Relaxed structures from a DFT study of Ag on Si's site in SiC (P63mc)

They can include metastable forms and reference structures, such as a clean host or a free molecule. Learned potentials proposed many of the starting structures, and made any amorphous part.

A periodic cell (AgC48Si47, charge +1, net moment 2 μB), relaxed in HSE06:
96
Lattice="0 0 10.0772 9.2335 5.3309 0 0 10.6619 0" pbc="T T T"
C 1.738 2.792 1.799
C 7.502 8.086 1.799
C 9.202 15.779 1.787
C 0.006 5.337 1.887
C 6.146 5.32 1.885
C 3.091 5.355 1.885
C 1.535 7.994 1.882
C 4.599 8.002 1.886
C 3.08 10.66 1.888
C 6.148 10.654 1.883
C 4.63 13.323 1.885
C 7.682 13.297 1.885
Ag 0.006 1.774 2.512
Si 4.61 4.439 2.524
Si 1.557 4.485 2.531
Si 3.079 7.115 2.527
Si 6.115 7.08 2.537
Si 1.561 9.763 2.532
Si 4.615 9.768 2.524
Si 7.707 9.808 2.541
Si 3.111 12.429 2.532
Si 6.158 12.428 2.527
Si 9.228 12.444 2.522
Si 7.66 15.069 2.528
C 1.543 4.449 4.417
C 4.615 4.441 4.413
C 3.075 7.112 4.413
C 6.147 7.107 4.42
C 1.536 9.776 4.415
C 4.613 9.773 4.415
C 7.693 9.773 4.422
C 3.083 12.44 4.418
C 6.155 12.434 4.412
C 9.231 12.441 4.413
C 7.689 15.099 4.413
C 9.229 7.117 4.658
Si 0.004 5.336 5.041
Si 3.083 5.337 5.04
Si 6.152 5.326 5.042
Si 1.538 7.995 5.038
Si 4.608 8 5.045
Si 3.078 10.663 5.043
Si 6.149 10.663 5.041
Si 4.624 13.328 5.041
Si 7.691 13.321 5.04
Si 1.568 2.686 5.064
Si 7.662 8.011 5.074
Si 9.226 15.964 5.062
C 1.555 2.675 6.95
C 0.001 5.331 6.924
C 3.08 5.337 6.922
C 6.152 5.329 6.925
C 1.54 7.993 6.921
C 4.61 7.997 6.929
C 0 10.648 6.946
C 3.079 10.663 6.926
C 6.154 10.662 6.926
C 4.624 13.325 6.923
C 7.692 13.32 6.923
C 7.68 8.005 6.955
Si 7.688 6.215 7.548
Si 9.232 14.197 7.549
Si 0.003 3.559 7.554
Si 3.1 3.566 7.552
Si 1.541 6.22 7.556
Si 4.617 6.221 7.558
Si 3.073 8.886 7.557
Si 6.139 8.892 7.558
Si 1.544 11.549 7.553
Si 7.695 11.546 7.556
Si 4.618 11.551 7.558
Si 6.16 14.214 7.556
C 0.008 3.558 9.449
C 3.104 3.568 9.434
C 7.689 6.212 9.441
C 6.138 8.891 9.447
C 1.545 11.551 9.447
C 9.232 14.191 9.432
C 1.542 6.219 9.451
C 4.619 6.223 9.454
C 3.075 8.887 9.453
C 7.696 11.545 9.451
C 4.619 11.55 9.454
C 6.161 14.213 9.452
Si 1.56 2.675 10.031
Si 7.694 7.994 10.016
Si 0 10.648 10.016
Si 0.003 5.333 10.073
Si 3.08 5.336 10.073
Si 6.151 5.326 10.071
Si 1.538 7.995 10.069
Si 4.608 7.996 10.074
Si 3.08 10.662 10.074
Si 6.157 10.663 10.071
Si 4.622 13.326 10.072
Si 7.694 13.319 10.073

A periodic cell (AgC48Si47, net moment 3 μB), relaxed in HSE06:
96
Lattice="0 0 10.0772 9.2335 5.3309 0 0 10.6619 0" pbc="T T T"
Si 4.621 2.668 0
Si 3.083 5.333 0
Si 6.158 5.332 0.001
Si 1.539 7.991 -0.001
Si 4.613 7.999 0
Si 3.077 10.661 0
Si 6.15 10.664 -0.001
Si 9.232 10.662 0
Si 7.695 13.323 0.001
C 1.74 2.781 1.802
C 7.488 8.115 1.8
C 0 10.424 1.801
C -0.001 5.335 1.889
C 3.09 5.347 1.888
C 6.152 5.329 1.891
C 1.546 7.974 1.888
C 4.589 8.001 1.888
C 3.081 10.659 1.889
C 6.139 10.68 1.888
C 4.637 13.329 1.888
C 7.685 13.301 1.889
Si 4.613 4.441 2.519
Si 1.549 4.468 2.524
Si 3.076 7.108 2.521
Si 6.123 7.106 2.521
Ag 9.228 7.106 2.51
Si 1.557 9.749 2.523
Si 4.616 9.771 2.518
Si 7.682 9.801 2.522
Si 3.106 12.434 2.523
Si 6.155 12.437 2.521
Si 9.231 12.44 2.518
Si 7.677 15.078 2.522
C 1.541 4.445 4.416
C 4.616 4.442 4.414
C -0.001 7.108 4.413
C 3.078 7.106 4.412
C 6.151 7.109 4.415
C 1.542 9.766 4.416
C 4.616 9.773 4.413
C 7.69 9.779 4.415
C 3.081 12.438 4.415
C 6.153 12.44 4.412
C 7.693 15.098 4.416
C -0.001 1.776 4.652
Si 4.619 2.666 5.038
Si 0 5.332 5.038
Si 3.08 5.333 5.039
Si 6.155 5.331 5.036
Si 1.541 7.989 5.037
Si 4.612 7.997 5.037
Si 3.079 10.661 5.038
Si 6.152 10.667 5.037
Si 7.693 13.322 5.037
Si 1.56 2.677 5.062
Si 7.674 8.01 5.059
Si 0.002 10.636 5.059
C 1.554 2.674 6.95
C -0.001 5.331 6.925
C 3.082 5.335 6.924
C 6.158 5.331 6.924
C 1.542 7.989 6.923
C 4.612 7.996 6.922
C 7.679 8.006 6.947
C 0.001 10.642 6.947
C 3.078 10.66 6.925
C 6.152 10.668 6.923
C 4.622 13.328 6.923
C 7.692 13.323 6.923
Si 0.001 3.557 7.556
Si 3.095 3.563 7.557
Si 1.541 6.215 7.558
Si 4.62 6.222 7.557
Si 7.695 6.219 7.555
Si 0.002 8.864 7.555
Si 3.076 8.883 7.558
Si 6.14 8.896 7.555
Si 1.542 11.548 7.556
Si 7.693 11.548 7.557
Si 4.615 11.553 7.557
Si 6.159 14.216 7.558
C 0.001 3.559 9.448
C 3.099 3.566 9.437
C 7.693 6.218 9.448
C 0.001 8.86 9.434
C 6.135 8.898 9.434
C 1.544 11.548 9.448
C 1.542 6.216 9.453
C 4.62 6.223 9.453
C 3.075 8.883 9.452
C 7.692 11.548 9.452
C 4.615 11.554 9.452
C 6.16 14.216 9.453
Si 1.551 2.672 10.041
Si 7.68 8.005 10.041
Si 0 10.645 10.041

A periodic cell (AgC48Si47, charge -1, net moment 2 μB), relaxed in HSE06:
96
Lattice="0 0 10.0772 9.2335 5.3309 0 0 10.6619 0" pbc="T T T"
Si 4.62 2.669 0.002
Si 0 5.322 0.001
Si 3.084 5.331 0.002
Si 6.16 5.332 -0.001
Si 4.61 8.003 -0.001
Si 3.071 10.665 0.001
Si 6.148 10.66 -0.001
C 1.729 2.774 1.798
C 7.5 8.101 1.78
C 9.227 15.773 1.774
C -0.001 5.328 1.89
C 3.09 5.347 1.89
C 6.153 5.329 1.888
C 1.542 7.975 1.888
C 4.588 8.001 1.888
C 3.076 10.661 1.889
C 6.139 10.675 1.889
C 4.636 13.328 1.89
C 7.685 13.299 1.888
Si 4.616 4.441 2.518
Si 1.548 4.457 2.527
Si 3.075 7.11 2.519
Si 6.136 7.11 2.515
Si 1.537 9.761 2.513
Si 4.61 9.772 2.517
Si 7.684 9.78 2.518
Si 3.097 12.437 2.526
Si 6.157 12.435 2.519
Si 9.23 12.434 2.517
Si 7.691 15.087 2.511
Ag 9.218 7.091 2.556
C 3.079 1.781 4.419
C 1.543 4.444 4.419
C 4.618 4.443 4.412
C 7.7 4.445 4.411
C 0.001 7.107 4.412
C 3.079 7.111 4.411
C 6.16 7.112 4.413
C 1.534 9.776 4.412
C 4.616 9.775 4.412
C 7.694 9.771 4.414
C 6.157 12.439 4.412
C 0.01 1.79 4.68
Si 4.618 2.666 5.035
Si 0.001 5.327 5.034
Si 3.079 5.333 5.035
Si 6.163 5.335 5.029
Si 1.54 8 5.032
Si 4.62 7.997 5.033
Si 3.074 10.665 5.033
Si 6.158 10.662 5.033
Si 7.696 13.331 5.032
Si 0.003 0.018 5.07
Si 1.533 2.664 5.078
Si 7.709 7.994 5.073
C 0.001 5.33 6.923
C 3.084 5.337 6.922
C 6.157 5.331 6.921
C 1.542 7.989 6.918
C 4.61 7.998 6.92
C 3.076 10.662 6.923
C 6.15 10.667 6.92
C 4.624 13.329 6.922
C 7.693 13.32 6.919
C 1.569 2.682 6.968
C 7.67 8.011 6.963
C 0.001 10.634 6.96
Si 1.539 0.89 7.561
Si 0.001 3.553 7.561
Si 3.097 3.565 7.563
Si 1.542 6.216 7.555
Si 4.621 6.224 7.554
Si 7.695 6.219 7.558
Si 0.001 8.864 7.556
Si 3.074 8.885 7.554
Si 6.139 8.895 7.558
Si 7.693 11.545 7.554
Si 4.615 11.554 7.555
Si 6.162 14.216 7.554
C 3.104 3.568 9.438
C 7.69 6.215 9.444
C 0 8.85 9.425
C 6.128 8.9 9.429
C 1.541 11.548 9.449
C 0 3.555 9.45
C 1.543 6.213 9.451
C 4.62 6.225 9.451
C 3.07 8.886 9.451
C 7.693 11.541 9.45
C 4.614 11.555 9.451
C 6.163 14.214 9.451
Si 1.549 2.669 10.048
Si 7.677 8.001 10.044
Si 9.231 15.97 10.045
Si 1.534 7.99 10.075
Si 7.698 13.317 10.076

A periodic cell (AgC48Si47, charge -3), relaxed in HSE06:
96
Lattice="0 0 10.0772 9.2335 5.3309 0 0 10.6619 0" pbc="T T T"
Si 1.554 2.674 0.02
Si 4.619 2.675 0.011
Si -0.001 5.319 0.007
Si 3.088 5.327 0.011
Si 6.166 5.337 0.008
Si 1.531 7.989 0.011
Si 4.616 8.007 0.012
Si 7.68 8.005 0.019
Si 0 10.645 0.02
Si 3.067 10.667 0.008
Si 6.145 10.659 0.012
Si 7.703 13.321 0.012
C 1.762 2.793 1.797
C 7.473 8.123 1.794
C -0.001 10.406 1.796
C 6.156 5.332 1.888
C 3.097 5.362 1.895
C 1.553 7.958 1.896
C 4.579 8.002 1.896
C 3.073 10.661 1.888
C 6.129 10.692 1.896
C 9.231 10.658 1.888
C 4.654 13.329 1.895
C 7.68 13.293 1.895
Ag 0 1.778 2.515
Si 3.07 1.8 2.502
Si 1.555 4.422 2.502
Si 4.619 4.444 2.506
Si 3.076 7.107 2.512
Si 6.163 7.132 2.501
Si 1.511 9.765 2.501
Si 4.606 9.777 2.508
Si 7.674 9.753 2.501
Si 6.154 12.438 2.512
Si 9.231 12.429 2.508
Si 7.719 15.1 2.501
C 3.079 1.78 4.413
C 1.542 4.441 4.413
C 4.615 4.441 4.41
C -0.001 7.107 4.411
C 3.079 7.108 4.412
C 6.153 7.111 4.412
C 1.536 9.768 4.413
C 4.615 9.774 4.412
C 7.689 9.773 4.412
C 6.156 12.438 4.412
C 7.696 15.1 4.412
C 9.232 7.107 4.682
Si 0 5.321 5.021
Si 3.074 5.329 5.028
Si 6.163 5.335 5.021
Si 1.54 7.999 5.028
Si 4.62 7.994 5.028
Si 3.069 10.666 5.022
Si 6.159 10.661 5.028
Si 4.613 13.324 5.028
Si 7.694 13.331 5.028
Si 0 0.022 5.053
Si 1.518 2.653 5.054
Si 7.714 7.985 5.053
C 0 5.327 6.919
C 3.084 5.336 6.918
C 6.159 5.333 6.919
C 1.542 7.986 6.918
C 4.609 7.998 6.919
C 3.074 10.662 6.92
C 6.149 10.669 6.918
C 4.625 13.329 6.918
C 7.692 13.319 6.918
C 1.569 2.682 6.958
C 7.664 8.014 6.957
C 0 10.626 6.957
Si 1.533 0.892 7.568
Si 0.001 3.546 7.567
Si 3.096 3.564 7.565
Si 1.541 6.212 7.556
Si 4.622 6.223 7.557
Si 7.703 6.224 7.566
Si 0.001 8.864 7.565
Si 3.073 8.886 7.557
Si 6.139 8.896 7.565
Si 7.694 11.544 7.557
Si 4.612 11.554 7.556
Si 6.162 14.218 7.557
C 3.109 3.571 9.427
C 0.002 8.851 9.426
C 6.127 8.903 9.425
C 0.001 3.558 9.451
C 1.546 6.212 9.451
C 4.622 6.229 9.451
C 7.692 6.218 9.45
C 3.07 8.883 9.451
C 1.544 11.548 9.451
C 7.69 11.544 9.451
C 4.614 11.559 9.451
C 6.166 14.215 9.451

A periodic cell (AgC48Si47, charge -2, net moment 1 μB), relaxed in HSE06:
96
Lattice="0 0 10.0772 9.2335 5.3309 0 0 10.6619 0" pbc="T T T"
Si 1.565 2.68 0.019
Si 4.623 2.674 0.005
Si 0 5.318 0.006
Si 3.089 5.332 0.005
Si 6.163 5.335 0.003
Si 1.533 7.99 0.002
Si 4.612 8.005 0.005
Si 3.067 10.668 0.006
Si 6.147 10.66 0.002
Si 7.7 13.318 0.005
C 1.757 2.793 1.805
C 7.483 8.086 1.791
C 9.205 15.764 1.791
C 0.002 5.321 1.89
C 6.151 5.327 1.886
C 3.096 5.367 1.89
C 1.54 7.976 1.889
C 4.583 8.005 1.89
C 3.07 10.669 1.889
C 6.137 10.672 1.889
C 4.657 13.325 1.889
C 7.684 13.292 1.89
Ag 0.005 1.779 2.517
Si 3.084 1.808 2.506
Si 1.568 4.433 2.507
Si 4.616 4.442 2.509
Si 3.074 7.114 2.514
Si 6.14 7.113 2.51
Si 1.52 9.769 2.51
Si 4.603 9.776 2.512
Si 7.682 9.761 2.51
Si 6.159 12.431 2.514
Si 9.229 12.426 2.512
Si 7.692 15.086 2.51
C 3.078 1.782 4.414
C 1.544 4.441 4.414
C 4.617 4.442 4.409
C -0.001 7.103 4.411
C 3.076 7.111 4.41
C 6.154 7.11 4.413
C 1.53 9.775 4.412
C 4.612 9.775 4.411
C 7.692 9.764 4.412
C 6.157 12.435 4.41
C 7.696 15.101 4.413
C 0.001 1.778 4.676
Si 0.003 5.319 5.027
Si 3.075 5.33 5.03
Si 6.162 5.334 5.027
Si 1.537 8 5.028
Si 4.618 7.996 5.03
Si 3.069 10.67 5.027
Si 6.158 10.658 5.029
Si 4.614 13.325 5.03
Si 7.695 13.328 5.03
Si 1.524 2.657 5.066
Si 9.229 5.353 5.066
Si 7.712 7.981 5.067
C 0.001 5.327 6.922
C 3.085 5.338 6.917
C 6.157 5.331 6.92
C 1.541 7.988 6.917
C 4.609 8 6.918
C 3.076 10.664 6.922
C 6.15 10.666 6.917
C 4.627 13.33 6.917
C 7.695 13.318 6.918
C 1.569 2.682 6.963
C 7.669 8.012 6.962
C 0.001 10.632 6.962
Si 1.538 0.894 7.57
Si 0.004 3.549 7.569
Si 3.099 3.565 7.564
Si 1.543 6.214 7.554
Si 4.621 6.225 7.554
Si 7.698 6.22 7.562
Si 0.002 8.866 7.561
Si 3.072 8.887 7.554
Si 6.141 8.895 7.561
Si 7.694 11.544 7.554
Si 4.614 11.556 7.554
Si 6.163 14.215 7.554
C 3.113 3.574 9.427
C 4.624 6.229 9.449
C 7.692 6.217 9.446
C 0.002 8.852 9.428
C 3.071 8.886 9.45
C 6.129 8.902 9.429
C 7.693 11.542 9.45
C 6.168 14.216 9.449
C 1.54 0.892 9.456
C 0.004 3.553 9.456
C 1.543 6.212 9.451
C 4.613 11.557 9.451
Si 7.679 8 10.068
Si 9.229 15.976 10.069

A periodic cell (AgC48Si47, charge +1), relaxed in HSE06:
96
Lattice="0 0 10.0772 9.2335 5.3309 0 0 10.6619 0" pbc="T T T"
Si 3.074 5.339 0.001
Si 4.621 13.32 0
C 7.478 8.04 1.771
C 9.164 15.786 1.771
C 1.733 2.778 1.885
C 0.003 5.324 1.885
C 6.127 5.312 1.872
C 3.081 5.36 1.885
C 1.519 8.004 1.874
C 4.578 8.002 1.873
C 6.149 10.643 1.874
C 3.073 10.668 1.885
C 4.642 13.316 1.885
C 7.679 13.288 1.874
Si 4.601 4.433 2.518
Si 1.558 4.49 2.55
Si 3.066 7.122 2.519
Si 6.094 7.078 2.507
Ag 9.228 7.106 2.493
Si 1.543 9.779 2.517
Si 4.609 9.766 2.513
Si 7.7 9.775 2.516
Si 3.128 12.432 2.55
Si 6.161 12.42 2.518
Si 9.223 12.437 2.513
Si 7.641 15.062 2.507
C 4.619 4.444 4.409
C 7.7 4.446 4.397
C 1.556 4.465 4.43
C 0.006 7.112 4.405
C 3.084 7.115 4.406
C 6.161 7.11 4.398
C 1.548 9.777 4.403
C 4.623 9.776 4.405
C 7.701 9.78 4.402
C 3.105 12.443 4.43
C 6.164 12.441 4.406
C 0.071 1.819 4.609
Si 0.007 5.341 5.04
Si 3.094 5.344 5.046
Si 6.158 5.331 5.026
Si 1.547 7.995 5.029
Si 4.62 8.002 5.029
Si 7.683 8.021 5.032
Si 0.015 10.64 5.031
Si 3.09 10.664 5.04
Si 6.158 10.669 5.029
Si 4.637 13.334 5.046
Si 7.7 13.326 5.029
Si 1.608 2.706 5.077
C 4.625 2.67 6.931
C 0.001 5.332 6.924
C 3.086 5.336 6.931
C 6.156 5.331 6.909
C 1.545 7.995 6.912
C 4.617 7.996 6.912
C 7.7 8 6.921
C 0.006 10.664 6.921
C 3.08 10.662 6.924
C 6.157 10.667 6.913
C 7.695 13.327 6.912
C 1.564 2.68 6.961
Si 7.689 6.215 7.53
Si 0.003 8.87 7.53
Si 3.08 8.884 7.549
Si 6.146 8.894 7.531
Si 7.695 11.551 7.549
Si 0.009 3.56 7.556
Si 3.098 3.565 7.572
Si 1.542 6.22 7.552
Si 4.622 6.223 7.551
Si 1.549 11.555 7.556
Si 4.619 11.553 7.553
Si 6.162 14.218 7.551
C 1.537 6.218 9.448
C 4.612 6.22 9.444
C 7.675 6.207 9.417
C 3.071 8.885 9.444
C 6.131 8.893 9.414
C 4.614 11.549 9.448
C 7.691 11.543 9.444
C 6.153 14.21 9.444
C 9.228 14.19 9.413
C 3.085 3.558 9.471
C 9.225 8.882 9.456
C 1.532 11.545 9.456
Si 7.664 7.985 10.005
Si 9.209 15.971 10.005
Si 1.529 2.66 10.064
Si 6.143 5.323 10.06
Si 1.533 7.997 10.06
Si 4.606 7.996 10.061
Si 3.076 10.66 10.071
Si 6.152 10.657 10.06
Si 9.231 10.661 10.071
Si 7.689 13.318 10.062

A periodic cell (AgC48Si47, charge +3), relaxed in DD-RSH-CAM:
96
Lattice="0 0 10.0772 9.2335 5.3309 0 0 10.6619 0" pbc="T T T"
C 1.733 2.779 1.799
C 7.471 8.139 1.789
C 0.008 10.408 1.788
C 4.617 2.673 1.877
C 0.002 5.347 1.881
C 3.084 5.335 1.875
C 6.149 5.332 1.886
C 1.532 7.987 1.87
C 4.589 8.008 1.877
C 3.088 10.659 1.881
C 6.14 10.671 1.872
C 7.688 13.305 1.877
Si 4.611 4.443 2.534
Si 1.534 4.507 2.549
Si 3.075 7.114 2.534
Si 6.099 7.088 2.541
Ag 9.21 7.101 2.495
Si 1.601 9.747 2.544
Si 4.623 9.77 2.526
Si 7.701 9.847 2.543
Si 3.13 12.403 2.549
Si 6.158 12.44 2.535
Si 9.229 12.451 2.528
Si 7.645 15.073 2.542
C 4.616 4.447 4.416
C 7.69 4.44 4.418
C 1.542 4.455 4.42
C -0.001 7.116 4.414
C 3.078 7.11 4.412
C 6.144 7.111 4.418
C 1.55 9.769 4.417
C 4.62 9.776 4.412
C 7.694 9.791 4.418
C 3.091 12.437 4.42
C 6.154 12.444 4.413
C 0.004 1.783 4.648
Si 4.628 2.676 5.048
Si 0.003 5.348 5.048
Si 3.088 5.342 5.048
Si 6.148 5.33 5.049
Si 1.542 7.988 5.043
Si 4.605 8.005 5.046
Si 6.147 10.673 5.044
Si 7.692 13.321 5.045
Si 1.602 2.702 5.055
Si 7.637 8.037 5.05
Si 0.005 10.598 5.053
Si 3.09 10.658 5.051
C 0.002 0.006 6.94
C 1.54 2.669 6.942
C 4.62 2.667 6.928
C 0.001 5.341 6.925
C 3.077 5.338 6.928
C 6.151 5.334 6.928
C 1.542 7.999 6.924
C 4.614 7.998 6.927
C 7.698 8.002 6.938
C 3.086 10.662 6.928
C 6.159 10.669 6.925
C 7.691 13.33 6.926
Si 0.003 3.575 7.542
Si 3.095 3.567 7.545
Si 7.683 6.217 7.542
Si 0.001 8.87 7.54
Si 6.14 8.899 7.54
Si 1.556 11.546 7.542
Si 6.156 3.556 7.556
Si 1.541 6.227 7.556
Si 4.614 6.224 7.558
Si 3.079 8.886 7.555
Si 4.623 11.554 7.557
Si 7.696 11.556 7.556
C 0.001 3.568 9.441
C 3.095 3.566 9.449
C 1.54 6.223 9.45
C 7.687 6.22 9.443
C 3.076 8.89 9.448
C 6.135 8.898 9.441
C 1.549 11.547 9.44
C 7.696 11.552 9.45
C 9.23 14.198 9.441
C 6.155 3.558 9.452
C 4.617 6.224 9.453
C 4.617 11.554 9.45
Si 0.002 0.001 9.993
Si 1.536 2.666 9.992
Si 7.693 8.006 9.994
Si 0.002 5.348 10.065
Si 3.076 5.342 10.065
Si 6.146 5.329 10.069
Si 1.546 7.998 10.058
Si 4.606 7.996 10.065
Si 3.09 10.66 10.066
Si 6.157 10.675 10.06
Si 4.623 13.324 10.066
Si 7.685 13.324 10.065

A periodic cell (AgC48Si47, charge +2, net moment 1 μB), relaxed in DD-RSH-CAM:
96
Lattice="0 0 10.0772 9.2335 5.3309 0 0 10.6619 0" pbc="T T T"
C 1.756 2.792 1.771
C 7.478 8.107 1.803
C 9.22 15.754 1.807
C 0.005 5.34 1.88
C 6.147 5.325 1.881
C 3.089 5.352 1.872
C 1.534 7.994 1.874
C 4.594 8.007 1.877
C 3.088 10.662 1.88
C 6.148 10.662 1.872
C 4.636 13.326 1.872
C 7.691 13.302 1.878
Ag 0.015 1.789 2.492
Si 4.609 4.438 2.519
Si 1.554 4.49 2.519
Si 3.079 7.115 2.525
Si 6.101 7.082 2.537
Si 1.59 9.758 2.541
Si 4.621 9.77 2.52
Si 7.705 9.826 2.539
Si 3.126 12.427 2.519
Si 6.161 12.436 2.525
Si 9.232 12.445 2.521
Si 7.646 15.068 2.538
C 1.539 4.449 4.403
C 4.612 4.44 4.407
C 3.072 7.108 4.407
C 6.135 7.103 4.416
C 1.541 9.769 4.418
C 4.615 9.771 4.409
C 7.691 9.777 4.416
C 3.083 12.435 4.403
C 6.153 12.433 4.407
C 9.231 12.438 4.41
C 7.681 15.088 4.417
C 9.206 7.09 4.636
Si 1.579 2.688 5.032
Si 0.002 5.336 5.04
Si 3.082 5.335 5.034
Si 6.144 5.323 5.043
Si 1.536 7.988 5.039
Si 4.601 8 5.041
Si 3.084 10.66 5.04
Si 6.147 10.663 5.039
Si 4.623 13.328 5.034
Si 7.69 13.311 5.042
Si 7.636 8.016 5.053
Si 9.222 15.932 5.055
C 1.538 2.665 6.924
C 0.002 5.333 6.92
C 3.078 5.337 6.914
C 6.152 5.328 6.923
C 1.539 7.995 6.923
C 4.61 7.997 6.924
C 7.688 7.999 6.939
C -0.001 10.654 6.941
C 3.08 10.662 6.921
C 6.154 10.662 6.922
C 4.622 13.324 6.914
C 7.692 13.32 6.924
Si 0.001 3.563 7.541
Si 3.098 3.565 7.53
Si 7.686 6.213 7.544
Si 6.141 8.891 7.545
Si 1.547 11.546 7.542
Si 9.232 14.199 7.546
Si 1.541 6.22 7.551
Si 4.616 6.221 7.551
Si 3.075 8.886 7.553
Si 7.695 11.546 7.552
Si 4.619 11.551 7.551
Si 6.157 14.213 7.551
C 0.009 3.562 9.438
C 3.104 3.569 9.416
C 1.542 6.222 9.446
C 4.62 6.224 9.446
C 7.689 6.216 9.443
C 0 8.869 9.445
C 3.078 8.889 9.446
C 6.141 8.893 9.444
C 7.698 11.548 9.447
C 1.551 11.554 9.438
C 4.62 11.552 9.446
C 6.161 14.215 9.446
Si 0.006 0.004 10.005
Si 1.564 2.68 10.001
Si 7.701 7.999 10.004
Si 0.004 5.339 10.065
Si 3.081 5.338 10.06
Si 6.148 5.326 10.066
Si 1.547 7.997 10.063
Si 4.609 7.995 10.067
Si 3.086 10.662 10.065
Si 6.159 10.669 10.062
Si 4.623 13.327 10.059
Si 7.689 13.321 10.068

A periodic cell (AgC48Si47, charge +1, net moment 2 μB), relaxed in DD-RSH-CAM:
96
Lattice="0 0 10.0772 9.2335 5.3309 0 0 10.6619 0" pbc="T T T"
C 1.747 2.8 1.793
C 7.491 8.096 1.796
C 9.202 15.765 1.781
C 0.007 5.337 1.887
C 6.147 5.319 1.885
C 3.092 5.356 1.884
C 1.537 7.992 1.882
C 4.601 8.003 1.886
C 3.079 10.66 1.888
C 6.146 10.654 1.883
C 4.63 13.322 1.884
C 7.681 13.295 1.885
Ag 0.004 1.774 2.511
Si 4.61 4.438 2.524
Si 1.558 4.487 2.53
Si 3.081 7.115 2.528
Si 6.114 7.079 2.539
Si 1.561 9.761 2.531
Si 4.614 9.769 2.526
Si 7.707 9.813 2.544
Si 3.11 12.428 2.532
Si 6.157 12.428 2.527
Si 9.229 12.444 2.522
Si 7.66 15.066 2.528
C 3.082 1.779 4.418
C 4.615 4.441 4.413
C 1.543 4.45 4.416
C 3.076 7.112 4.413
C 6.147 7.107 4.422
C 1.536 9.776 4.415
C 4.613 9.773 4.416
C 7.693 9.775 4.424
C 6.154 12.434 4.413
C 9.232 12.441 4.413
C 7.688 15.098 4.413
C 9.226 7.118 4.671
Si 0.004 5.336 5.041
Si 3.083 5.337 5.039
Si 6.152 5.326 5.042
Si 1.538 7.996 5.037
Si 4.608 8 5.046
Si 3.077 10.663 5.043
Si 6.149 10.663 5.042
Si 4.623 13.328 5.04
Si 7.691 13.321 5.039
Si 1.568 2.687 5.064
Si 7.659 8.013 5.077
Si 9.226 15.963 5.062
C 1.555 2.675 6.95
C 0.001 5.331 6.924
C 3.08 5.338 6.921
C 6.152 5.329 6.925
C 1.54 7.993 6.92
C 4.609 7.997 6.93
C -0.001 10.648 6.946
C 3.079 10.663 6.926
C 6.154 10.662 6.927
C 4.625 13.325 6.923
C 7.691 13.319 6.922
C 7.679 8.005 6.958
Si 7.688 6.214 7.549
Si 9.232 14.196 7.548
Si 0.003 3.559 7.554
Si 3.101 3.566 7.552
Si 1.541 6.22 7.555
Si 4.617 6.221 7.559
Si 3.072 8.886 7.557
Si 6.139 8.892 7.56
Si 1.544 11.549 7.553
Si 7.695 11.547 7.556
Si 4.618 11.551 7.558
Si 6.16 14.214 7.556
C 0.008 3.559 9.449
C 3.106 3.569 9.433
C 7.69 6.211 9.441
C -0.001 8.858 9.43
C 6.138 8.892 9.449
C 1.545 11.55 9.447
C 1.542 6.219 9.451
C 4.62 6.223 9.454
C 3.075 8.887 9.453
C 4.619 11.55 9.454
C 7.696 11.545 9.451
C 6.162 14.212 9.452
Si 1.562 2.675 10.028
Si 7.696 7.993 10.014
Si 0.001 10.646 10.015
Si 0.003 5.334 10.073
Si 3.08 5.336 10.072
Si 6.152 5.326 10.071
Si 1.539 7.994 10.068
Si 4.607 7.996 10.074
Si 3.079 10.662 10.074
Si 6.157 10.664 10.071
Si 4.622 13.326 10.071
Si 7.694 13.318 10.073

A periodic cell (AgC48Si47, net moment 3 μB), relaxed in DD-RSH-CAM:
96
Lattice="0 0 10.0772 9.2335 5.3309 0 0 10.6619 0" pbc="T T T"
Si 4.621 2.668 0
Si 3.083 5.333 0
Si 6.158 5.332 0.001
Si 1.539 7.99 -0.001
Si 4.612 7.999 0
Si 3.077 10.661 0
Si 6.15 10.665 -0.001
Si 9.232 10.661 0
Si 7.695 13.322 0
C 1.75 2.787 1.799
C 7.478 8.121 1.796
C 0 10.413 1.797
C -0.001 5.335 1.889
C 3.091 5.348 1.888
C 6.153 5.329 1.891
C 1.546 7.973 1.887
C 4.588 8.002 1.888
C 3.081 10.659 1.889
C 6.138 10.681 1.887
C 4.638 13.33 1.888
C 7.685 13.3 1.888
Si 4.614 4.441 2.52
Si 1.55 4.47 2.524
Si 3.076 7.108 2.521
Si 6.122 7.106 2.522
Ag 9.228 7.106 2.511
Si 1.558 9.748 2.523
Si 4.615 9.771 2.518
Si 7.681 9.802 2.523
Si 3.107 12.434 2.524
Si 6.155 12.437 2.521
Si 9.231 12.439 2.519
Si 7.676 15.076 2.522
C 1.541 4.445 4.416
C 4.616 4.442 4.414
C -0.001 7.107 4.413
C 3.078 7.106 4.412
C 6.15 7.109 4.415
C 1.542 9.766 4.416
C 4.616 9.773 4.413
C 7.69 9.779 4.415
C 3.081 12.438 4.416
C 6.153 12.44 4.412
C 7.693 15.098 4.416
C -0.001 1.776 4.665
Si 4.619 2.666 5.038
Si 0 5.332 5.038
Si 3.081 5.333 5.039
Si 6.156 5.331 5.036
Si 1.542 7.989 5.037
Si 4.612 7.997 5.037
Si 3.079 10.661 5.038
Si 6.152 10.667 5.037
Si 7.693 13.322 5.037
Si 1.562 2.678 5.063
Si 7.673 8.011 5.06
Si 0.002 10.635 5.06
C -0.001 5.331 6.925
C 3.082 5.335 6.924
C 6.158 5.331 6.924
C 1.542 7.989 6.923
C 4.612 7.996 6.922
C 7.678 8.007 6.948
C 0.001 10.641 6.948
C 3.078 10.66 6.925
C 6.151 10.668 6.922
C 4.622 13.328 6.923
C 7.692 13.323 6.923
C 1.555 2.674 6.951
Si 0.001 3.557 7.557
Si 3.096 3.564 7.557
Si 1.542 6.215 7.558
Si 4.62 6.222 7.557
Si 7.695 6.219 7.556
Si 0.002 8.863 7.555
Si 3.076 8.883 7.557
Si 6.139 8.896 7.555
Si 1.542 11.548 7.557
Si 7.693 11.548 7.557
Si 4.615 11.553 7.557
Si 6.16 14.216 7.558
C 0.001 3.559 9.449
C 3.1 3.566 9.437
C 7.693 6.218 9.448
C 0.001 8.859 9.434
C 6.134 8.899 9.434
C 1.544 11.548 9.449
C 1.543 6.215 9.453
C 4.62 6.223 9.453
C 3.075 8.883 9.452
C 7.692 11.548 9.452
C 4.615 11.555 9.452
C 6.161 14.216 9.453
Si 1.552 2.672 10.04
Si 7.679 8.005 10.039
Si 0 10.644 10.04
